Relaxed crystal structures

W3Al4Ge2 (C2), relaxed in r2SCAN:
{"group": "C2", "cell": {"a": 4.825, "b": 8.361, "c": 6.69, "beta": 90.18}, "sites": [["W", "2a", 0, 0, 0], ["W", "4c", 0.2263, 0.7725, 0.6592], ["Al", "2a", 0, 0.3332, 0], ["Al", "2a", 0, 0.666, 0], ["Al", "4c", 0.2361, 0.1023, 0.6691], ["Ge", "4c", 0.2286, 0.4398, 0.6706]]}

W2Fe5Al3 (I4/m), relaxed in r2SCAN:
{"group": "I4/m", "cell": {"a": 9.077, "c": 5.93}, "sites": [["W", "8h", 0.3991, 0.2006, 0], ["Al", "2a", 0, 0, 0], ["Al", "2b", 0, 0, 0.5], ["Al", "8h", 0.2979, 0.9007, 0], ["Fe", "16i", 0.2014, 0.1009, 0.2525], ["Fe", "4d", 0, 0.5, 0.25]]}

W2Fe5Al3 (R-3m), relaxed in r2SCAN:
{"group": "R-3m", "cell": {"a": 4.183, "c": 25.417}, "sites": [["W", "6c", 0, 0, 0.4008], ["Al", "3a", 0, 0, 0], ["Al", "6c", 0, 0, 0.2], ["Fe", "6c", 0, 0, 0.0993], ["Fe", "6c", 0, 0, 0.3003], ["Fe", "3b", 0, 0, 0.5]]}

W2Co5Al3 (I4/m), relaxed in r2SCAN:
{"group": "I4/m", "cell": {"a": 9.225, "c": 5.828}, "sites": [["W", "8h", 0.3991, 0.2009, 0], ["Al", "2a", 0, 0, 0], ["Al", "2b", 0, 0, 0.5], ["Al", "8h", 0.2984, 0.9004, 0], ["Co", "16i", 0.2007, 0.1005, 0.2518], ["Co", "4d", 0, 0.5, 0.25]]}

W4Co11Al5 (I4/m), relaxed in r2SCAN:
{"group": "I4/m", "cell": {"a": 9.204, "c": 5.829}, "sites": [["W", "8h", 0.3994, 0.2007, 0], ["Co", "2a", 0, 0, 0], ["Al", "2b", 0, 0, 0.5], ["Al", "8h", 0.2954, 0.9017, 0], ["Co", "16i", 0.2018, 0.101, 0.2536], ["Co", "4d", 0, 0.5, 0.25]]}

W4Fe11Al5 (I4/m), relaxed in r2SCAN:
{"group": "I4/m", "cell": {"a": 9.288, "c": 5.908}, "sites": [["W", "8h", 0.3994, 0.1984, 0], ["Fe", "2a", 0, 0, 0], ["Al", "2b", 0, 0, 0.5], ["Al", "8h", 0.2977, 0.9009, 0], ["Fe", "16i", 0.2011, 0.0999, 0.2514], ["Fe", "4d", 0, 0.5, 0.25]]}

W2Co5Al3 (R-3m), relaxed in r2SCAN:
{"group": "R-3m", "cell": {"a": 4.117, "c": 25.363}, "sites": [["W", "6c", 0, 0, 0.4008], ["Al", "3a", 0, 0, 0], ["Al", "6c", 0, 0, 0.1996], ["Co", "6c", 0, 0, 0.0994], ["Co", "6c", 0, 0, 0.3002], ["Co", "3b", 0, 0, 0.5]]}
